Relaxed structures from a DFT study of Al on Hf's site in a stack of monoclinic HfO2(010) between Mo(110) electrodes with 5.6 more O per nm²

They can include metastable forms and reference structures, such as a clean host or a free molecule. Learned potentials proposed many of the starting structures, and made any amorphous part.

A periodic cell (AlHf55Mo75O124), relaxed in r2SCAN:
255
Lattice="10.59 0 0 -1.6816 10.0883 0 -0.1836 -0.7258 30.254" pbc="T T T"
Mo 4.983 2.493 0.049
Mo 7.864 5.644 0.004
Mo 7.566 0.499 0.1
Mo 7.636 3.091 0.086
Mo -0.204 3.828 0.122
Mo -0.063 6.458 0.076
Mo 8.125 8.347 0.052
Mo 0.21 9.112 0.11
Mo 3.754 3.445 2.137
Mo 3.996 6.129 2.124
Mo 4.228 8.796 2.119
Mo 6.992 9.504 2.148
Mo 0.777 0.05 2.156
Mo 3.486 0.73 2.172
Mo 6.182 1.394 2.152
Mo 8.963 2.1 2.241
Mo 1.027 2.726 2.176
Mo 6.452 4.116 2.245
Mo 9.136 4.783 2.245
Mo 1.298 5.455 2.221
Mo 6.666 6.794 2.213
Mo -1.176 7.429 2.222
Mo 1.532 8.108 2.209
Mo 7.42 0.421 4.391
Mo 10.117 1.083 4.402
Mo 2.256 1.762 4.387
Mo 4.954 2.433 4.376
Mo 7.669 3.113 4.392
Mo -0.196 3.78 4.435
Mo 2.518 4.47 4.389
Mo 5.195 5.118 4.408
Mo 7.931 5.793 4.437
Mo 0.052 6.457 4.442
Mo 2.779 7.154 4.408
Mo 5.484 7.81 4.391
Mo 8.201 8.489 4.432
Mo 0.309 9.148 4.419
Mo 3.032 9.823 4.37
Mo 6.212 1.401 6.523
Mo 3.507 0.768 6.593
Mo 8.925 2.085 6.619
Mo 1.068 2.786 6.552
Mo 6.412 4.11 6.577
Mo 9.169 4.797 6.639
Mo 6.681 6.794 6.625
Mo 1.534 8.156 6.633
Mo 4.256 8.834 6.622
Mo 6.964 9.462 6.633
Mo 0.782 0.056 6.658
Mo 3.735 3.458 6.655
Mo 1.278 5.48 6.668
Mo 3.975 6.149 6.666
Mo -1.19 7.449 6.691
Mo 10.212 1.317 8.688
Mo 5.034 2.383 8.735
Mo 7.581 2.965 8.713
Mo 0.276 9.219 8.743
Mo 3.079 9.861 8.656
Mo 7.424 0.418 8.848
Mo 2.256 1.748 8.806
Mo 2.41 4.339 8.831
Mo 7.866 5.661 8.763
Mo -0.203 3.936 8.872
Mo 5.285 5.133 8.862
Mo 2.707 7.248 8.896
Mo 5.468 7.779 8.873
Mo 8.012 8.452 8.918
Mo 0.081 6.572 8.967
O 9.338 0.109 9.997
O 3.547 5.481 10.073
O 9.408 5.462 10.227
O -0.894 8.174 10.204
O -0.252 2.564 10.524
O 2.383 2.938 10.542
O 4.065 7.943 10.524
O 2.14 0.289 10.626
O 6.525 5.28 10.615
O 1.374 7.138 10.644
O 6.815 7.867 10.593
O 4.993 2.803 10.699
O 7.748 2.961 10.702
O 7.021 0.376 10.928
Hf 8.803 1.441 11.553
Hf 3.633 1.518 11.556
Hf 8.034 6.42 11.623
Hf 2.909 6.459 11.77
Hf 0.271 8.722 11.935
Hf 0.951 3.458 11.994
Hf 6.328 3.635 12.027
Hf 5.476 8.756 11.999
O 2.048 9.75 12.515
O 8.859 -0.268 12.713
O 2.608 4.702 12.652
O 7.939 4.807 12.791
O -1.199 7.417 12.888
O -0.418 2.251 13.022
O 2.251 2.228 13.07
O 4.902 2.299 13.128
O 6.752 7.345 13.144
O 4.116 7.401 13.092
O 7.552 2.309 13.183
O 0.039 4.81 13.246
O 1.478 7.385 13.162
O 5.278 4.851 13.328
O 0.991 -0.279 13.415
O 6.304 -0.299 13.57
Hf 3.691 3.693 14.141
Hf 9.002 3.646 14.198
Hf 2.87 8.79 14.182
Hf 8.148 8.814 14.158
Hf 0.145 6.446 14.526
Hf 0.95 1.403 14.648
Hf 5.47 6.476 14.596
Hf 6.343 1.422 14.654
O 3.727 5.418 15.244
O 9.042 5.419 15.236
O 4.544 0.403 15.261
O 9.812 0.459 15.344
O -0.051 3.015 15.475
O 2.479 2.783 15.61
O -1.05 7.857 15.629
O 1.597 7.885 15.641
O 6.888 7.868 15.634
O 7.859 2.723 15.728
O 5.116 2.846 15.698
O 4.237 7.856 15.703
O 1.084 5.438 16.003
O 6.406 5.371 16.004
O 1.916 0.36 16.079
O 7.203 0.385 16.158
Hf 2.799 6.47 16.723
Hf 8.105 6.466 16.701
Al 8.776 1.255 16.825
Hf 3.647 1.428 16.753
Hf 1.028 3.665 17.095
Hf 0.222 8.701 17.143
Hf 6.401 3.646 17.164
Hf 5.518 8.725 17.18
O 3.632 -0.323 17.84
O 8.917 -0.292 17.833
O 2.783 4.723 17.802
O 8.08 4.741 17.826
O -0.453 2.25 17.992
O 4.921 2.278 18.215
O -1.212 7.328 18.166
O 4.075 7.321 18.216
O 7.575 2.233 18.279
O 2.251 2.292 18.264
O 1.429 7.314 18.279
O 6.731 7.321 18.268
O 0.141 4.694 18.617
O 5.442 4.719 18.637
O 0.994 -0.342 18.654
O 6.277 -0.348 18.695
Hf 9.002 3.616 19.227
Hf 3.691 3.691 19.29
Hf 2.85 8.711 19.317
Hf 8.142 8.732 19.274
Hf 0.977 1.398 19.698
Hf 6.289 1.407 19.744
Hf 0.133 6.425 19.729
Hf 5.438 6.456 19.731
O 4.539 0.354 20.428
O 9.834 0.365 20.394
O 3.697 5.412 20.404
O 8.993 5.39 20.376
O -0.226 2.796 20.805
O 2.42 2.801 20.784
O 7.713 2.804 20.77
O 1.57 7.848 20.793
O 6.864 7.859 20.775
O 5.061 2.802 20.862
O -1.07 7.834 20.852
O 4.218 7.833 20.898
O 1.886 0.374 21.23
O 1.061 5.398 21.227
O 6.346 5.415 21.229
O 7.194 0.364 21.254
Hf 3.634 1.415 21.884
Hf 8.933 1.423 21.874
Hf 2.79 6.465 21.905
Hf 8.093 6.459 21.854
Hf 1.06 3.644 22.299
Hf 6.351 3.674 22.301
Hf 0.215 8.71 22.31
Hf 5.503 8.712 22.335
O 3.621 -0.306 23.034
O 8.93 -0.304 23.012
O 2.792 4.719 22.991
O 8.09 4.731 22.961
O -0.358 2.27 23.348
O 4.915 2.277 23.37
O 7.57 2.287 23.418
O -1.22 7.34 23.371
O 1.424 7.329 23.425
O 4.057 7.335 23.435
O 6.716 7.327 23.433
O 2.276 2.28 23.477
O 1.019 -0.323 23.848
O 6.256 -0.317 23.826
O 0.156 4.718 23.794
O 5.436 4.719 23.821
Hf 8.997 3.688 24.432
Hf 3.693 3.675 24.464
Hf 8.175 8.742 24.451
Hf 2.857 8.763 24.511
Hf 6.267 1.442 24.895
Hf 0.157 6.429 24.882
Hf 5.448 6.445 24.919
Hf 1.024 1.385 24.968
O 3.725 5.353 25.634
O 9.002 5.417 25.563
O 9.945 0.311 25.683
O 4.601 0.357 25.733
O 7.681 2.869 25.888
O 1.595 7.799 25.917
O 6.928 7.866 25.908
O -0.266 2.804 25.97
O 5.077 2.818 26.011
O 2.375 2.872 26
O -1.026 7.843 26.085
O 4.252 7.766 26.191
O 7.288 0.341 26.271
O 1.026 5.407 26.426
O 6.397 5.474 26.415
O 2.083 0.36 26.473
Hf 8.882 1.515 27.028
Hf 3.685 1.662 27.142
Hf 2.782 6.37 27.108
Hf 8.153 6.496 27.105
Hf 0.295 8.647 27.412
Hf 5.684 8.756 27.362
Hf 0.889 3.605 27.548
Hf 6.42 3.735 27.498
O 8.079 4.834 28.229
O 7.399 2.192 28.327
O 8.707 -0.091 28.393
O -0.451 2.245 28.48
O 2.171 2.347 28.523
O 4.73 3.062 28.505
O 2.14 4.946 28.532
O 6.806 7.386 28.488
O 1.963 7.804 28.454
O -0.892 7.21 28.665
O 4.214 6.069 28.836
O 1.117 -0.276 28.93
O 3.943 0.489 28.851
O 4.503 8.794 29.034
Mo 9.932 0.383 30.072
Mo 2.133 1.012 30.203
Mo 2.18 3.671 30.227
Mo 5.016 4.47 30.171
Mo 2.487 6.349 30.162
Mo 5.395 7.079 30.173
Mo 2.675 9.003 30.192

A periodic cell (AlHf55Mo75O124), relaxed in HSE06:
255
Lattice="10.59 0 0 -1.6816 10.0883 0 -0.1836 -0.7258 30.254" pbc="T T T"
Mo 7.866 5.656 0.029
Mo 7.596 0.505 0.116
Mo 4.979 2.502 0.08
Mo 7.643 3.092 0.107
Mo -0.057 6.483 0.103
Mo 8.113 8.328 0.074
Mo 0.198 9.129 0.142
Mo -0.17 3.833 0.151
Mo 3.762 3.447 2.144
Mo 4.007 6.126 2.134
Mo 4.226 8.799 2.127
Mo 7.001 9.503 2.149
Mo 0.783 0.051 2.161
Mo 3.491 0.731 2.182
Mo 6.184 1.395 2.158
Mo 1.026 2.722 2.195
Mo 9.144 4.782 2.245
Mo 1.306 5.461 2.238
Mo 6.666 6.791 2.232
Mo -1.167 7.422 2.228
Mo 1.535 8.106 2.222
Mo 8.97 2.097 2.251
Mo 6.467 4.109 2.258
Mo 7.421 0.42 4.398
Mo 10.111 1.083 4.403
Mo 2.26 1.763 4.394
Mo 4.96 2.432 4.377
Mo 7.674 3.119 4.385
Mo -0.192 3.774 4.435
Mo 2.521 4.474 4.389
Mo 5.198 5.112 4.407
Mo 7.939 5.789 4.435
Mo 0.054 6.454 4.438
Mo 2.789 7.161 4.41
Mo 5.493 7.806 4.388
Mo 8.211 8.49 4.434
Mo 0.312 9.144 4.42
Mo 3.037 9.821 4.364
Mo 6.218 1.4 6.507
Mo 1.076 2.78 6.542
Mo 3.52 0.767 6.591
Mo 8.93 2.087 6.611
Mo 3.745 3.453 6.65
Mo 6.419 4.108 6.571
Mo 9.177 4.798 6.633
Mo 1.293 5.471 6.642
Mo 6.684 6.79 6.602
Mo 1.54 8.157 6.624
Mo 4.256 8.841 6.624
Mo 6.967 9.456 6.629
Mo 0.786 0.055 6.659
Mo 3.983 6.142 6.654
Mo -1.182 7.447 6.674
Mo 3.099 9.856 8.636
Mo 10.194 1.325 8.667
Mo 5.05 2.377 8.716
Mo 7.581 2.952 8.703
Mo 7.875 5.663 8.736
Mo 0.282 9.223 8.709
Mo 7.451 0.438 8.82
Mo 2.263 1.756 8.779
Mo -0.194 3.932 8.839
Mo 2.423 4.336 8.8
Mo 5.294 5.144 8.841
Mo 0.084 6.589 8.941
Mo 2.698 7.241 8.868
Mo 5.486 7.75 8.857
Mo 8.003 8.443 8.895
O 9.327 0.095 9.954
O 3.551 5.492 10.032
O -0.878 8.172 10.144
O 9.414 5.47 10.174
O -0.257 2.561 10.492
O 2.378 2.941 10.515
O 4.057 7.964 10.461
O 2.147 0.286 10.592
O 6.536 5.278 10.575
O 1.376 7.131 10.609
O 6.806 7.866 10.566
O 4.989 2.802 10.669
O 7.742 2.963 10.684
O 7.033 0.376 10.895
Hf 8.797 1.442 11.519
Hf 3.622 1.523 11.523
Hf 8.026 6.415 11.596
Hf 2.906 6.46 11.735
Hf 0.271 8.726 11.904
Hf 0.945 3.463 11.961
Hf 6.324 3.633 12.003
Hf 5.478 8.767 11.969
O 2.032 9.757 12.5
O 2.599 4.71 12.624
O 8.85 -0.267 12.69
O 7.932 4.807 12.765
O -1.202 7.423 12.851
O 2.244 2.24 13.044
O -0.422 2.259 12.994
O 4.895 2.309 13.103
O 6.75 7.348 13.119
O 1.474 7.391 13.135
O 4.113 7.408 13.053
O 7.547 2.315 13.165
O 0.031 4.807 13.23
O 5.27 4.851 13.306
O 0.981 -0.28 13.389
O 6.291 -0.296 13.543
Hf 3.686 3.696 14.121
Hf 8.148 8.812 14.135
Hf 9.002 3.647 14.18
Hf 2.868 8.792 14.161
Hf 0.143 6.443 14.507
Hf 0.95 1.404 14.623
Hf 6.338 1.42 14.636
Hf 5.466 6.473 14.575
O 3.727 5.419 15.227
O 9.043 5.419 15.221
O 4.548 0.398 15.253
O 9.815 0.456 15.324
O -0.051 3.008 15.457
O 2.477 2.776 15.593
O -1.053 7.851 15.61
O 1.594 7.877 15.625
O 6.886 7.861 15.617
O 7.856 2.716 15.715
O 5.114 2.838 15.685
O 4.235 7.848 15.685
O 1.084 5.437 15.989
O 6.406 5.372 15.99
O 1.916 0.359 16.061
O 7.208 0.382 16.137
Hf 3.639 1.424 16.741
Hf 2.793 6.466 16.712
Hf 8.099 6.462 16.689
Al 8.781 1.247 16.796
Hf 1.02 3.666 17.085
Hf 0.218 8.704 17.132
Hf 6.397 3.647 17.155
Hf 5.514 8.729 17.168
O 3.618 -0.323 17.837
O 8.908 -0.289 17.824
O 2.77 4.722 17.797
O 8.069 4.743 17.821
O -0.465 2.257 17.984
O 4.908 2.283 18.211
O -1.22 7.335 18.158
O 4.067 7.328 18.21
O 7.554 2.25 18.285
O 2.239 2.297 18.259
O 1.421 7.321 18.274
O 6.724 7.332 18.264
O 0.983 -0.342 18.648
O 0.129 4.692 18.611
O 5.428 4.72 18.63
O 6.264 -0.346 18.685
Hf 8.994 3.617 19.226
Hf 3.684 3.693 19.288
Hf 2.845 8.713 19.315
Hf 8.137 8.735 19.271
Hf 0.973 1.392 19.702
Hf 6.281 1.406 19.744
Hf 0.127 6.421 19.729
Hf 5.433 6.453 19.73
O 4.539 0.351 20.433
O 9.836 0.361 20.401
O 3.698 5.41 20.409
O 8.995 5.387 20.381
O -0.229 2.785 20.811
O 2.417 2.791 20.788
O 7.712 2.796 20.779
O 1.568 7.839 20.798
O 6.863 7.85 20.779
O 5.058 2.794 20.869
O -1.072 7.823 20.86
O 4.216 7.825 20.902
O 1.889 0.368 21.234
O 1.061 5.396 21.231
O 6.35 5.412 21.231
O 7.196 0.362 21.256
Hf 3.628 1.41 21.893
Hf 8.928 1.42 21.883
Hf 2.784 6.46 21.913
Hf 8.088 6.454 21.864
Hf 1.056 3.646 22.311
Hf 6.349 3.675 22.311
Hf 0.212 8.709 22.322
Hf 5.5 8.713 22.342
O 3.612 -0.308 23.048
O 8.921 -0.306 23.026
O 2.78 4.716 23.003
O 8.08 4.731 22.98
O -0.367 2.278 23.366
O 4.909 2.28 23.385
O 7.563 2.292 23.432
O -1.225 7.346 23.391
O 1.418 7.333 23.442
O 4.051 7.341 23.447
O 6.71 7.333 23.446
O 2.268 2.284 23.488
O 6.246 -0.318 23.839
O 0.148 4.717 23.811
O 5.424 4.718 23.828
O 1.011 -0.323 23.863
Hf 3.688 3.672 24.478
Hf 8.993 3.688 24.453
Hf 8.17 8.747 24.468
Hf 2.852 8.764 24.528
Hf 6.262 1.437 24.915
Hf 0.153 6.424 24.909
Hf 5.442 6.441 24.932
Hf 1.023 1.381 24.994
O 3.727 5.35 25.649
O 9.007 5.414 25.59
O 9.947 0.311 25.703
O 4.605 0.355 25.757
O 7.68 2.859 25.909
O 1.597 7.789 25.943
O 6.925 7.864 25.93
O -0.269 2.797 26.01
O 5.073 2.811 26.035
O 2.378 2.854 26.016
O -1.023 7.83 26.128
O 4.255 7.754 26.215
O 7.287 0.341 26.297
O 6.401 5.47 26.426
O 2.089 0.348 26.5
O 1.028 5.403 26.457
Hf 8.878 1.509 27.06
Hf 2.784 6.358 27.134
Hf 8.136 6.492 27.126
Hf 3.678 1.664 27.17
Hf 5.678 8.755 27.393
Hf 6.413 3.735 27.528
Hf 0.304 8.638 27.45
Hf 0.877 3.609 27.596
O 8.053 4.846 28.264
O 8.69 -0.092 28.422
O 7.415 2.213 28.356
O -0.446 2.204 28.532
O 2.171 2.352 28.548
O 4.733 3.053 28.538
O 6.801 7.39 28.513
O 1.994 7.792 28.481
O 2.161 4.935 28.556
O -0.882 7.221 28.73
O 3.922 0.497 28.908
O 4.221 6.056 28.887
O 1.137 -0.275 28.964
O 4.516 8.79 29.082
Mo 9.934 0.404 30.077
Mo 2.154 1.017 30.215
Mo 2.162 3.669 30.24
Mo 5.017 4.488 30.199
Mo 2.481 6.357 30.171
Mo 5.409 7.077 30.196
Mo 2.676 9.001 30.216
